Relaxed structures from a DFT study of an adatom of F on free-standing monolayer SnS (puckered)

They can include metastable forms and reference structures, such as a clean host or a free molecule. Learned potentials proposed many of the starting structures, and made any amorphous part.

A slab (FS50Sn50, net moment 1 μB), relaxed in HSE06:
101
Lattice="19.8228 0 0 0 22.1929 0 0 0 19" pbc="T T F"
Sn 3.944 0.007 6.944
Sn 7.931 0.014 6.933
Sn 3.956 13.259 6.893
Sn 7.943 13.26 6.887
Sn 11.906 13.266 6.91
Sn 15.861 13.288 6.934
Sn 19.81 13.284 6.921
Sn -0.002 17.742 6.934
Sn 3.965 17.722 6.884
Sn 7.931 17.71 6.876
Sn 11.896 17.714 6.898
Sn 15.853 17.739 6.942
Sn 11.914 22.158 6.945
Sn 3.917 4.387 6.981
Sn 7.919 4.432 6.978
Sn 11.903 4.51 7.049
Sn 19.795 4.466 7
Sn 7.923 8.834 6.956
Sn 11.923 8.812 6.99
Sn 15.868 8.802 7.021
Sn 19.805 8.8 6.986
Sn 3.963 8.862 6.954
Sn 15.881 22.177 7.024
Sn 19.779 22.189 7.03
S 17.801 2.796 7.21
S 5.952 15.973 7.243
S 5.936 2.686 7.348
S 5.937 7.11 7.35
S 1.96 11.526 7.293
S 5.953 11.535 7.286
S 9.929 11.513 7.288
S 13.887 11.54 7.327
S 17.836 11.55 7.334
S 1.987 15.992 7.278
S 9.905 15.973 7.262
S 13.872 15.98 7.294
S 17.839 16 7.31
S 13.876 20.423 7.339
S 1.96 20.46 7.311
S 5.951 20.472 7.286
S 9.927 20.461 7.293
S 1.923 2.658 7.373
S 9.939 2.733 7.362
S 13.958 2.78 7.419
Sn 15.952 4.373 7.425
S 13.923 7.046 7.443
S 1.989 7.139 7.382
S 9.928 7.101 7.378
S 17.825 20.413 7.36
S 17.795 7.02 7.453
S 0.009 13.787 9.436
S 3.967 13.758 9.406
S 7.932 13.758 9.4
S 11.884 13.768 9.424
S 3.986 18.202 9.395
S 7.93 18.205 9.395
S 11.867 18.175 9.417
S 3.956 0.454 9.473
S 7.939 0.469 9.458
S 11.909 0.479 9.466
S 0.021 4.922 9.549
S 3.952 4.883 9.497
S 7.917 4.905 9.502
S 7.928 9.346 9.465
S 11.906 9.341 9.491
S 19.81 9.342 9.487
S 3.973 9.373 9.468
S 15.862 9.355 9.521
S 15.857 13.783 9.451
S 0.02 18.193 9.458
S 15.835 18.179 9.469
S 0.023 0.337 9.563
S 15.807 0.353 9.564
S 11.892 4.928 9.578
S 15.871 4.952 9.828
Sn 1.985 11.093 9.824
Sn 5.953 11.105 9.822
Sn 9.907 11.089 9.819
Sn 1.992 15.523 9.802
Sn 5.948 15.502 9.767
Sn 9.908 15.511 9.789
Sn 13.866 15.52 9.819
Sn 17.844 15.524 9.83
Sn 1.986 19.947 9.841
Sn 5.947 19.942 9.797
Sn 9.909 19.922 9.807
Sn 13.897 2.137 9.949
Sn 1.943 2.159 9.89
Sn 5.936 2.185 9.866
Sn 9.91 2.205 9.869
Sn 1.988 6.63 9.911
Sn 5.922 6.63 9.871
Sn 9.883 6.649 9.911
Sn 13.878 11.104 9.856
Sn 17.845 11.102 9.86
Sn 13.866 19.916 9.864
Sn 17.839 19.926 9.901
Sn 13.84 6.699 9.992
Sn 17.933 6.669 10.007
Sn 17.84 1.732 10.637
F 17.834 0.423 12.124

A slab (FS50Sn50, charge -1), relaxed in r2SCAN+rVV10:
101
Lattice="19.7938 0 0 0 21.7673 0 0 0 19" pbc="T T F"
Sn 15.919 4.217 6.941
Sn 19.71 4.217 6.942
Sn 3.947 8.71 6.949
Sn 11.888 8.712 6.948
Sn 15.846 8.674 6.949
Sn 19.784 8.674 6.949
Sn 7.917 13.084 6.947
Sn 15.879 0.044 7.011
Sn 19.751 0.044 7.013
Sn 3.919 4.318 6.969
Sn 7.918 4.348 6.964
Sn 11.917 4.319 6.969
Sn 7.918 8.698 6.953
Sn 3.957 13.075 6.952
Sn 11.878 13.075 6.952
Sn 15.839 13.077 6.959
Sn 19.791 13.077 6.959
Sn 3.956 17.436 6.965
Sn 7.918 17.422 6.962
Sn 11.88 17.437 6.966
Sn 0.004 17.45 6.982
Sn 15.832 17.452 6.983
Sn 3.938 21.752 6.984
Sn 7.917 21.762 6.978
Sn 11.897 21.751 6.982
S 17.814 2.515 7.357
S 1.972 2.554 7.407
S 5.937 2.62 7.394
S 9.901 2.62 7.394
S 13.865 2.554 7.408
S 17.816 6.947 7.383
S 1.991 6.982 7.37
S 5.932 6.971 7.374
S 9.905 6.972 7.373
S 13.844 6.985 7.369
S 1.977 11.342 7.373
S 5.942 11.346 7.371
S 9.893 11.347 7.371
S 13.859 11.343 7.373
S 17.815 11.344 7.378
S 1.98 15.697 7.385
S 5.94 15.687 7.379
S 9.896 15.687 7.379
S 13.855 15.698 7.384
S 17.815 15.709 7.392
S 1.986 20.026 7.418
S 5.945 20.028 7.406
S 9.892 20.028 7.407
S 13.851 20.026 7.417
S 17.816 20.036 7.419
S 3.966 0.437 9.511
S 7.918 0.448 9.5
S 11.871 0.437 9.51
S 0.016 4.768 9.469
S 3.947 4.786 9.485
S 7.918 4.81 9.485
S 11.888 4.787 9.485
S 15.817 4.773 9.466
S 0 9.154 9.472
S 3.964 9.17 9.473
S 7.917 9.158 9.473
S 11.87 9.172 9.472
S 15.835 9.153 9.472
S -0.001 13.521 9.483
S 3.958 13.515 9.476
S 7.917 13.517 9.472
S 11.877 13.515 9.476
S 15.835 13.522 9.483
S 3.975 17.841 9.491
S 7.918 17.845 9.492
S 11.861 17.842 9.492
S 0.013 17.854 9.51
S 15.823 17.855 9.511
S 0.033 0.343 9.553
S 15.804 0.341 9.551
Sn 1.942 2.147 9.94
Sn 13.894 2.144 9.94
Sn 5.929 2.176 9.922
Sn 9.905 2.176 9.921
Sn 17.813 6.435 9.912
Sn 1.938 6.504 9.895
Sn 5.92 6.528 9.899
Sn 9.915 6.528 9.898
Sn 13.894 6.509 9.895
Sn 1.973 10.886 9.897
Sn 5.938 10.898 9.896
Sn 9.896 10.899 9.896
Sn 13.862 10.886 9.898
Sn 17.815 10.875 9.9
Sn 9.899 15.25 9.906
Sn 1.978 15.256 9.911
Sn 5.936 15.25 9.906
Sn 13.856 15.257 9.91
Sn 17.814 15.258 9.915
Sn 1.976 19.593 9.948
Sn 5.936 19.578 9.928
Sn 9.899 19.578 9.929
Sn 13.859 19.595 9.947
Sn 17.814 19.617 9.973
Sn 17.815 1.789 10.561
F 17.815 0.452 12.059

A slab (FS50Sn50, charge -1), relaxed in r2SCAN+rVV10:
101
Lattice="19.7938 0 0 0 21.7673 0 0 0 19" pbc="T T F"
Sn -0.001 4.336 7.236
Sn 3.957 4.338 7.235
Sn 7.915 4.335 7.229
Sn 11.876 4.335 7.23
Sn 15.837 4.336 7.238
Sn -0.001 8.717 7.2
Sn 3.957 8.714 7.19
Sn 7.913 8.721 7.175
Sn 11.879 8.72 7.175
Sn 15.835 8.712 7.189
Sn 0 13.097 7.216
Sn 3.948 13.091 7.198
Sn 7.917 13.056 7.166
Sn 11.875 13.053 7.164
Sn 15.844 13.09 7.197
Sn 7.916 17.409 7.235
Sn 11.876 17.409 7.233
Sn 3.953 17.417 7.303
Sn 15.839 17.414 7.296
Sn -0.002 17.474 7.296
Sn 3.885 21.698 7.333
Sn 7.882 21.745 7.303
Sn 11.909 21.747 7.304
Sn 15.906 21.697 7.338
Sn 19.791 21.651 7.261
S 1.976 6.985 7.632
S 5.932 6.979 7.621
S 9.896 6.999 7.611
S 13.861 6.977 7.621
S 17.816 6.984 7.633
S 1.978 11.344 7.62
S 5.919 11.342 7.597
S 9.896 11.289 7.569
S 13.873 11.339 7.596
S 17.815 11.344 7.619
S 5.968 15.646 7.616
S 13.824 15.647 7.611
S 9.896 15.679 7.631
S 1.98 2.624 7.691
S 5.941 2.62 7.686
S 9.895 2.604 7.675
S 13.85 2.62 7.687
S 17.815 2.622 7.694
S 1.958 15.691 7.686
S 17.834 15.688 7.683
S 5.907 20.01 7.747
S 9.896 20.038 7.704
S 13.884 20.009 7.747
S 1.948 19.998 7.869
S 17.842 19.999 7.885
S 7.927 4.839 9.741
S 11.865 4.839 9.742
S -0.001 9.175 9.723
S 3.96 9.171 9.709
S 7.908 9.176 9.694
S 11.885 9.175 9.694
S 15.832 9.17 9.709
S 0 13.484 9.744
S 3.962 13.513 9.726
S 7.93 13.456 9.683
S 11.863 13.455 9.68
S 15.831 13.512 9.724
S 7.914 0.447 9.819
S 11.876 0.447 9.82
S 0.005 0.471 9.763
S 3.962 0.484 9.839
S 15.828 0.487 9.845
S 0 4.835 9.753
S 3.961 4.827 9.753
S 15.832 4.825 9.756
S 4.027 17.68 9.826
S 15.761 17.671 9.819
S -0.001 17.802 9.835
S 7.929 17.818 9.771
S 11.864 17.82 9.769
Sn 9.896 6.58 10.145
Sn 1.981 10.909 10.146
Sn 5.942 10.915 10.129
Sn 9.896 10.93 10.107
Sn 13.85 10.915 10.128
Sn 17.811 10.909 10.145
Sn 1.977 2.199 10.223
Sn 5.936 2.192 10.221
Sn 9.894 2.176 10.208
Sn 13.853 2.196 10.223
Sn 17.821 2.195 10.226
Sn 1.983 6.562 10.163
Sn 5.943 6.567 10.152
Sn 13.85 6.567 10.152
Sn 17.81 6.562 10.164
Sn 1.981 15.235 10.206
Sn 9.898 15.163 10.151
Sn 17.813 15.233 10.204
Sn 5.92 15.276 10.155
Sn 13.878 15.279 10.151
Sn 9.898 19.556 10.218
Sn 5.891 19.468 10.256
Sn 13.906 19.467 10.255
Sn 1.813 19.605 10.538
Sn 17.974 19.589 10.558
F 19.788 19.906 11.836

A slab (FS50Sn50, charge -1), relaxed in HSE06:
101
Lattice="19.8228 0 0 0 22.1929 0 0 0 19" pbc="T T F"
Sn 15.944 4.263 6.904
Sn 19.736 4.263 6.904
Sn 3.915 4.362 6.94
Sn 7.929 4.406 6.934
Sn 11.943 4.362 6.94
Sn 3.949 8.849 6.904
Sn 7.929 8.831 6.906
Sn 11.909 8.849 6.904
Sn 15.871 8.817 6.899
Sn 19.81 8.817 6.899
Sn 3.962 13.305 6.905
Sn 7.929 13.31 6.9
Sn 11.896 13.305 6.905
Sn 15.862 13.316 6.913
Sn 19.819 13.316 6.913
Sn 7.929 17.731 6.928
Sn 3.965 17.755 6.935
Sn 11.893 17.755 6.936
Sn 15.901 0.027 7.015
Sn 19.78 0.027 7.015
Sn 0.004 17.781 6.96
Sn 15.854 17.781 6.96
Sn 3.95 22.151 6.966
Sn 7.929 22.158 6.957
Sn 11.909 22.151 6.965
S 1.968 2.591 7.342
S 13.89 2.591 7.342
S 17.84 2.564 7.256
S 5.943 2.676 7.323
S 9.915 2.676 7.323
S 1.987 7.124 7.285
S 5.936 7.106 7.282
S 9.922 7.106 7.282
S 13.871 7.125 7.285
S 17.84 7.089 7.291
S 1.976 11.575 7.277
S 5.948 11.571 7.273
S 9.91 11.571 7.273
S 13.882 11.575 7.277
S 17.84 11.582 7.283
S 1.983 16.019 7.302
S 5.949 15.994 7.29
S 9.909 15.994 7.29
S 13.875 16.019 7.302
S 17.84 16.036 7.314
S 5.957 20.422 7.341
S 9.901 20.422 7.341
S 1.994 20.425 7.35
S 13.864 20.425 7.35
S 17.84 20.434 7.358
S 0.005 4.867 9.424
S 3.945 4.886 9.443
S 7.929 4.914 9.444
S 11.913 4.886 9.443
S 15.853 4.867 9.424
S 7.929 9.338 9.415
S 15.861 9.344 9.411
S 19.82 9.344 9.411
S 3.967 9.357 9.416
S 11.891 9.357 9.416
S 0 13.795 9.43
S 3.962 13.778 9.422
S 7.929 13.776 9.417
S 11.896 13.778 9.422
S 15.858 13.795 9.43
S 3.98 0.449 9.486
S 11.878 0.449 9.486
S 7.929 0.467 9.469
S 0.015 18.213 9.482
S 3.988 18.185 9.455
S 7.929 18.18 9.452
S 11.87 18.185 9.455
S 15.843 18.213 9.482
S 0.046 0.332 9.552
S 15.812 0.332 9.552
Sn 5.942 2.196 9.843
Sn 9.916 2.196 9.843
Sn 1.932 6.603 9.803
Sn 5.922 6.632 9.801
Sn 9.936 6.632 9.801
Sn 13.926 6.603 9.803
Sn 17.84 6.552 9.814
Sn 1.973 11.076 9.792
Sn 5.947 11.083 9.789
Sn 9.911 11.083 9.789
Sn 13.885 11.076 9.792
Sn 17.84 11.068 9.797
Sn 1.984 15.526 9.815
Sn 5.945 15.514 9.806
Sn 9.913 15.514 9.806
Sn 13.874 15.526 9.816
Sn 17.84 15.531 9.823
Sn 1.954 2.15 9.867
Sn 13.904 2.151 9.867
Sn 5.95 19.917 9.85
Sn 9.908 19.917 9.85
Sn 1.987 19.952 9.869
Sn 13.871 19.952 9.869
Sn 17.841 19.972 9.895
Sn 17.84 1.8 10.522
F 17.841 0.574 12.101

A slab (FS50Sn50, charge -1), relaxed in HSE06:
101
Lattice="19.8228 0 0 0 22.1929 0 0 0 19" pbc="T T F"
Sn 7.939 8.84 7.217
Sn 11.886 8.84 7.218
Sn 7.933 13.277 7.234
Sn 11.89 13.278 7.235
Sn 3.974 8.844 7.262
Sn 15.85 8.845 7.263
Sn 0 8.853 7.29
Sn 3.957 13.327 7.32
Sn 15.867 13.328 7.321
Sn 7.924 4.319 7.403
Sn 11.902 4.319 7.404
Sn 0 4.409 7.425
Sn 3.988 4.382 7.401
Sn 15.836 4.382 7.402
Sn 0 13.353 7.374
Sn 7.928 17.76 7.469
Sn 11.896 17.759 7.469
S 9.912 7.11 7.632
S 9.911 11.514 7.564
S 5.93 11.567 7.61
S 13.894 11.568 7.611
Sn 3.967 17.721 7.567
Sn 15.855 17.72 7.568
Sn 7.877 22.139 7.616
Sn 11.95 22.138 7.618
S 1.983 7.124 7.687
S 5.955 7.121 7.657
S 13.869 7.122 7.658
S 17.841 7.124 7.688
S 1.979 11.585 7.676
S 17.845 11.585 7.677
S 5.983 15.971 7.742
S 9.911 16.026 7.747
S 13.839 15.968 7.742
Sn 0 17.807 7.707
Sn -0.001 22.086 7.785
Sn 3.844 22.091 7.776
Sn 15.982 22.089 7.781
S 5.939 2.626 7.892
S 9.913 2.602 7.862
S 13.885 2.625 7.894
S 2.006 2.727 7.892
S 17.818 2.727 7.893
S 1.961 15.997 7.893
S 17.863 15.997 7.894
S 9.912 20.434 7.955
S 5.886 20.407 8.053
S 13.94 20.406 8.055
S 1.908 20.404 8.438
S 17.918 20.402 8.445
S 7.934 9.359 9.719
S 11.889 9.36 9.72
S 7.957 13.67 9.747
S 11.864 13.669 9.748
S 0.001 9.359 9.8
S 3.979 9.354 9.768
S 15.845 9.355 9.77
S 4.001 13.717 9.848
S 15.823 13.718 9.85
S 0.001 5.011 9.915
S 4.001 5.007 9.885
S 7.946 4.967 9.872
S 11.878 4.967 9.872
S 15.823 5.008 9.886
S 0.001 13.699 9.912
S 7.955 18.127 10.016
S 11.868 18.126 10.016
S 7.927 0.476 10.116
S 11.898 0.475 10.117
Sn 5.971 11.098 10.136
Sn 9.912 11.119 10.1
Sn 13.852 11.099 10.137
S 4.097 17.903 10.085
S 15.723 17.897 10.086
S 3.952 0.584 10.227
S 15.873 0.584 10.231
S 0.001 0.814 10.156
Sn 2.008 6.739 10.224
Sn 5.984 6.735 10.196
Sn 9.912 6.718 10.173
Sn 13.84 6.736 10.197
Sn 17.817 6.739 10.225
Sn 1.996 11.087 10.187
Sn 17.828 11.088 10.188
Sn 9.912 15.371 10.234
Sn 5.954 15.483 10.264
Sn 13.87 15.485 10.265
S 0.003 17.945 10.276
Sn 9.912 2.209 10.404
Sn 5.96 2.258 10.442
Sn 13.865 2.258 10.444
Sn 2.007 15.412 10.381
Sn 17.817 15.412 10.381
Sn 9.912 19.876 10.443
Sn 2.008 2.431 10.453
Sn 17.816 2.432 10.454
Sn 5.914 19.737 10.521
Sn 13.91 19.733 10.523
Sn 1.888 19.719 10.957
Sn 17.943 19.718 10.965
F -0.001 20.494 11.783

A slab (FS50Sn50, charge -2, net moment 1 μB), relaxed in r2SCAN+rVV10:
101
Lattice="19.7938 0 0 0 21.7673 0 0 0 19" pbc="T T F"
Sn 0.008 4.324 6.921
Sn 3.946 4.324 6.921
Sn 11.874 4.339 6.919
Sn 7.906 4.358 6.923
Sn 15.842 4.358 6.923
Sn 0.001 8.731 6.929
Sn 3.953 8.731 6.929
Sn 7.918 8.723 6.921
Sn 11.874 8.729 6.908
Sn 15.83 8.723 6.921
Sn 11.874 13.064 6.938
Sn 0.081 21.63 6.933
Sn 3.874 21.629 6.934
Sn 11.874 21.759 6.946
Sn 3.962 13.106 6.97
Sn 7.918 13.087 6.952
Sn 15.83 13.087 6.952
Sn 19.787 13.106 6.97
Sn 7.902 17.399 6.982
Sn 11.874 17.405 6.97
Sn 15.846 17.399 6.982
Sn 0.041 17.461 7.019
Sn 3.914 17.461 7.019
Sn 7.878 21.728 6.958
Sn 15.871 21.728 6.958
S 5.945 2.636 7.347
S 9.886 2.617 7.342
S 13.862 2.618 7.342
S 17.804 2.636 7.348
S 1.977 7 7.342
S 5.932 6.998 7.338
S 9.899 6.994 7.331
S 13.849 6.994 7.331
S 17.817 6.998 7.339
S 9.899 11.333 7.349
S 13.85 11.333 7.349
S 1.977 2.598 7.357
S 1.977 11.365 7.369
S 5.94 11.355 7.362
S 17.809 11.354 7.362
S 1.977 15.683 7.415
S 5.945 15.681 7.415
S 9.904 15.676 7.398
S 13.845 15.676 7.399
S 17.803 15.681 7.415
S 1.977 19.929 7.361
S 5.926 19.97 7.407
S 9.894 20.035 7.381
S 13.855 20.035 7.382
S 17.823 19.971 7.407
S -0.002 4.812 9.446
S 3.956 4.812 9.446
S 11.874 4.809 9.445
S 11.874 9.159 9.446
S 3.967 0.424 9.46
S 7.902 0.439 9.477
S 15.846 0.44 9.478
S 19.781 0.425 9.46
S 11.874 0.469 9.472
S 7.921 4.821 9.451
S 15.827 4.822 9.451
S 3.958 9.173 9.461
S 7.916 9.154 9.455
S 15.832 9.154 9.455
S 19.79 9.173 9.461
S 3.972 13.504 9.506
S 7.937 13.482 9.489
S 11.875 13.484 9.483
S 15.812 13.481 9.489
S 19.776 13.504 9.506
S 7.929 17.854 9.518
S 11.874 17.87 9.501
S 15.82 17.854 9.519
S 3.991 17.763 9.564
S 19.758 17.762 9.564
Sn 1.978 2.101 9.891
Sn 5.897 2.157 9.878
Sn 9.876 2.183 9.877
Sn 13.873 2.183 9.877
Sn 17.852 2.157 9.878
Sn 1.978 6.532 9.87
Sn 5.934 6.539 9.87
Sn 9.897 6.549 9.866
Sn 13.851 6.549 9.867
Sn 17.814 6.539 9.87
Sn 1.977 10.904 9.895
Sn 5.942 10.898 9.893
Sn 9.894 10.888 9.885
Sn 13.854 10.888 9.885
Sn 17.806 10.897 9.893
Sn 5.941 15.234 9.948
Sn 9.897 15.211 9.928
Sn 13.851 15.211 9.928
Sn 17.808 15.233 9.948
Sn 5.911 19.558 9.944
Sn 9.892 19.594 9.918
Sn 13.857 19.594 9.919
Sn 17.838 19.558 9.944
Sn 1.977 15.259 9.968
Sn 1.978 19.224 10.549
F 1.979 17.927 12.092

A slab (FS50Sn50, charge +1), relaxed in HSE06:
101
Lattice="19.8228 0 0 0 22.1929 0 0 0 19" pbc="T T F"
Sn 4.024 4.432 7.448
Sn 11.834 4.433 7.449
Sn 0.12 4.595 7.427
Sn 15.737 4.595 7.427
Sn 3.973 0.016 7.532
Sn 11.885 0.017 7.533
Sn 7.929 4.414 7.472
Sn 7.929 8.848 7.494
Sn -0.001 8.874 7.486
Sn 3.983 8.861 7.479
Sn 11.876 8.861 7.479
Sn 15.859 8.874 7.486
Sn 0.003 13.26 7.506
Sn 3.974 13.27 7.513
Sn 7.93 13.272 7.518
Sn 11.885 13.27 7.514
Sn 15.856 13.261 7.507
Sn 0.004 17.665 7.51
Sn 3.967 17.71 7.53
Sn 7.929 17.748 7.546
Sn 11.892 17.71 7.53
Sn 15.854 17.665 7.51
Sn 0.036 22.111 7.451
Sn 15.822 22.111 7.451
Sn 7.929 22.167 7.511
S 17.84 2.841 7.728
S 1.99 2.744 7.827
S 13.867 2.744 7.828
S 5.964 2.669 7.88
S 9.895 2.669 7.881
S 1.986 7.114 7.859
S 5.945 7.109 7.878
S 9.913 7.109 7.879
S 13.873 7.114 7.86
S 17.84 7.128 7.871
S 1.993 11.537 7.898
S 5.956 11.53 7.903
S 9.903 11.53 7.903
S 13.866 11.537 7.898
S 17.841 11.522 7.899
S 1.989 15.959 7.916
S 5.952 16.007 7.933
S 9.907 16.008 7.934
S 13.87 15.959 7.917
S 17.84 15.951 7.912
S 17.84 20.443 7.894
S 1.969 20.451 7.941
S 5.921 20.452 7.921
S 9.937 20.452 7.922
S 13.889 20.452 7.942
Sn 17.84 1.896 9.918
S 0.021 4.912 9.945
S 15.836 4.912 9.945
S 0.002 0.541 10.024
S 7.929 0.453 10.034
S 15.856 0.542 10.025
S 3.935 0.55 10.041
S 11.923 0.551 10.043
S 3.96 4.883 9.984
S 7.929 4.907 9.998
S 11.898 4.883 9.985
S 0.008 9.307 10.016
S 3.965 9.308 10.008
S 7.929 9.296 10.027
S 11.894 9.308 10.009
S 15.851 9.307 10.017
S 0.002 13.728 10.036
S 3.977 13.746 10.042
S 11.882 13.746 10.042
S 15.856 13.728 10.036
S 7.929 13.753 10.045
S 15.862 18.171 10.037
S 19.818 18.171 10.036
S 3.951 18.213 10.059
S 11.907 18.213 10.059
S 7.929 18.257 10.07
Sn 5.969 2.219 10.418
Sn 9.889 2.219 10.418
Sn 2.065 2.43 10.372
Sn 13.794 2.43 10.372
Sn 5.955 6.638 10.403
Sn 9.903 6.638 10.403
Sn 17.84 6.61 10.397
Sn 1.986 6.655 10.391
Sn 13.873 6.655 10.391
Sn 1.987 11.044 10.423
Sn 5.948 11.037 10.426
Sn 9.911 11.037 10.427
Sn 13.872 11.044 10.423
Sn 17.841 11.038 10.424
Sn 17.841 15.45 10.441
Sn 1.984 15.459 10.441
Sn 13.874 15.459 10.442
Sn 17.841 19.873 10.423
Sn 5.942 19.978 10.446
Sn 9.916 19.979 10.446
Sn 5.95 15.48 10.452
Sn 9.908 15.48 10.453
Sn 1.983 19.89 10.459
Sn 13.875 19.89 10.46
F 17.841 2.856 11.573

A slab (FS50Sn50, charge +1), relaxed in HSE06:
101
Lattice="19.8228 0 0 0 22.1929 0 0 0 19" pbc="T T F"
Sn 0.155 4.501 7.263
Sn 15.812 4.477 7.348
Sn 4.041 4.401 7.433
S 17.914 2.739 7.463
Sn 7.92 4.386 7.498
Sn 11.826 4.474 7.49
Sn 3.977 8.893 7.529
Sn 15.893 8.874 7.532
Sn 19.82 8.872 7.522
Sn 15.833 22.146 7.489
Sn 19.807 22.164 7.456
Sn 7.905 8.919 7.55
Sn 11.89 8.853 7.563
Sn 0.006 13.301 7.6
Sn 3.957 13.317 7.627
Sn 11.912 13.292 7.648
Sn 15.864 13.292 7.618
Sn 15.85 17.689 7.615
Sn 19.819 17.697 7.61
Sn 3.95 22.147 7.557
Sn 7.927 22.123 7.573
Sn 11.883 22.173 7.579
Sn 7.961 13.262 7.679
Sn 3.982 17.708 7.655
Sn 7.938 17.742 7.671
Sn 11.896 17.717 7.66
S 2.032 2.711 7.787
S 13.821 2.761 7.833
S 5.962 2.636 7.896
S 9.909 2.689 7.932
S 1.991 7.13 7.853
S 13.938 7.069 7.885
S 17.837 7.103 7.87
S 5.952 7.164 7.915
S 9.878 7.177 7.924
S 17.817 20.459 7.933
S 9.973 11.476 8.027
S 13.869 11.544 7.999
S 1.986 11.562 7.982
S 5.948 11.571 8.012
S 17.851 11.555 7.975
S 1.988 15.982 8.03
S 13.873 15.964 8.042
S 17.83 15.961 8.014
S 5.933 20.414 8.001
S 9.931 20.41 8.007
S 1.927 20.451 8.007
S 13.903 20.466 8.022
S 5.971 15.97 8.062
S 9.918 16.004 8.074
S 0.028 4.803 9.804
S 19.663 0.74 9.94
Sn 17.721 2.363 9.885
S 16.169 4.497 9.893
S 15.909 0.696 10.014
S 3.973 4.89 9.964
S 7.89 4.895 10.017
S 11.849 5.01 10.028
S 3.903 0.51 10.054
S 7.924 0.461 10.088
S 11.912 0.529 10.081
S 12.011 9.153 10.134
S 0 9.284 10.056
S 3.938 9.295 10.071
S 7.911 9.343 10.105
S 15.888 9.317 10.067
S 0.001 13.752 10.134
S 15.873 18.216 10.134
S 19.796 18.212 10.128
S 7.973 13.699 10.21
S 15.86 13.725 10.152
S 3.964 13.757 10.163
S 11.9 13.754 10.178
S 3.942 18.233 10.175
S 11.924 18.237 10.184
S 7.927 18.254 10.189
Sn 5.914 2.196 10.438
Sn 1.943 2.352 10.357
Sn 13.817 2.389 10.385
Sn 17.895 6.464 10.366
Sn 1.987 6.592 10.358
Sn 5.923 6.632 10.429
Sn 9.801 6.659 10.447
Sn 13.683 6.858 10.397
Sn 9.885 2.208 10.464
Sn 1.96 11.025 10.495
Sn 5.895 11.049 10.527
Sn 9.905 11.007 10.528
Sn 13.943 11.039 10.509
Sn 17.874 11.04 10.493
Sn 17.842 15.476 10.541
Sn 1.965 19.944 10.524
Sn 13.889 19.939 10.544
Sn 5.937 19.99 10.536
Sn 9.916 19.988 10.541
Sn 17.838 19.964 10.473
Sn 1.972 15.489 10.554
Sn 5.962 15.458 10.575
Sn 9.932 15.483 10.59
Sn 13.892 15.475 10.565
F 18.048 2.805 11.737

A slab (FS50Sn50, net moment 1 μB), relaxed in HSE06:
101
Lattice="19.8228 0 0 0 22.1929 0 0 0 19" pbc="T T F"
Sn 7.927 0.01 6.94
Sn 11.911 -0.002 6.946
Sn 3.953 13.259 6.932
Sn 7.917 13.253 6.908
Sn 11.904 13.251 6.917
Sn 15.872 13.275 6.945
Sn 0.004 17.729 6.948
Sn 3.963 17.705 6.905
Sn 7.929 17.701 6.885
Sn 11.893 17.713 6.894
Sn 15.858 17.731 6.942
Sn 7.935 4.429 6.996
Sn 11.938 4.387 6.996
Sn 15.889 4.463 7.024
Sn 3.937 8.813 7.016
Sn 7.935 8.832 6.981
Sn 15.879 8.8 7.015
Sn 19.816 8.803 7.045
Sn 11.896 8.859 6.98
Sn 19.821 13.278 6.956
Sn 3.945 22.155 6.952
Sn 15.895 22.173 7.019
Sn 19.798 22.171 7.02
Sn 3.951 4.512 7.068
S 17.876 2.796 7.252
S 5.931 11.51 7.316
S 9.907 11.528 7.314
S 13.9 11.518 7.322
S 1.986 15.973 7.304
S 5.954 15.966 7.272
S 9.907 15.964 7.258
S 13.871 15.982 7.292
S 17.841 15.992 7.322
S 1.982 20.42 7.337
S 13.894 20.448 7.314
S 5.932 20.457 7.297
S 9.907 20.466 7.292
S 5.916 2.731 7.376
S 9.92 2.684 7.36
S 13.935 2.662 7.38
S 1.898 2.78 7.433
Sn 19.726 4.376 7.443
S 5.931 7.098 7.403
S 9.921 7.108 7.373
S 13.872 7.135 7.405
S 1.972 11.533 7.354
S 17.846 11.543 7.362
S 17.854 20.405 7.356
S 1.94 7.048 7.469
S 17.89 7.017 7.477
S 3.974 13.768 9.444
S 7.926 13.758 9.42
S 11.892 13.756 9.429
S 3.991 18.174 9.421
S 7.929 18.202 9.403
S 11.873 18.198 9.405
S 11.905 0.447 9.474
S 3.948 0.469 9.473
S 7.919 0.461 9.465
S 7.941 4.896 9.522
S 11.905 4.876 9.515
S -0.001 9.35 9.547
S 3.956 9.339 9.519
S 7.93 9.341 9.492
S 15.873 9.334 9.518
S 11.885 9.367 9.494
S 0.003 13.783 9.471
S 15.851 13.785 9.458
S 0.023 18.178 9.471
S 15.838 18.19 9.463
S 0.048 0.343 9.561
S 15.835 0.33 9.551
S 3.966 4.921 9.6
S 15.836 4.92 9.572
S 19.815 4.947 9.85
Sn 5.953 11.086 9.847
Sn 9.906 11.099 9.85
Sn 1.992 15.522 9.831
Sn 5.95 15.511 9.801
Sn 9.91 15.501 9.784
Sn 13.867 15.521 9.817
Sn 17.839 15.523 9.844
Sn 5.948 19.92 9.812
Sn 9.912 19.939 9.804
Sn 13.873 19.945 9.845
Sn 5.947 2.196 9.882
Sn 9.923 2.176 9.876
Sn 13.918 2.151 9.896
Sn 5.976 6.641 9.933
Sn 9.936 6.621 9.893
Sn 13.866 6.627 9.934
Sn 1.982 11.1 9.883
Sn 13.874 11.086 9.853
Sn 17.838 11.096 9.888
Sn 1.99 19.916 9.863
Sn 17.84 19.926 9.9
Sn 1.957 2.125 9.956
Sn 2.018 6.693 10.015
Sn 17.752 6.664 10.03
Sn 17.838 1.727 10.628
F 17.842 0.416 12.115
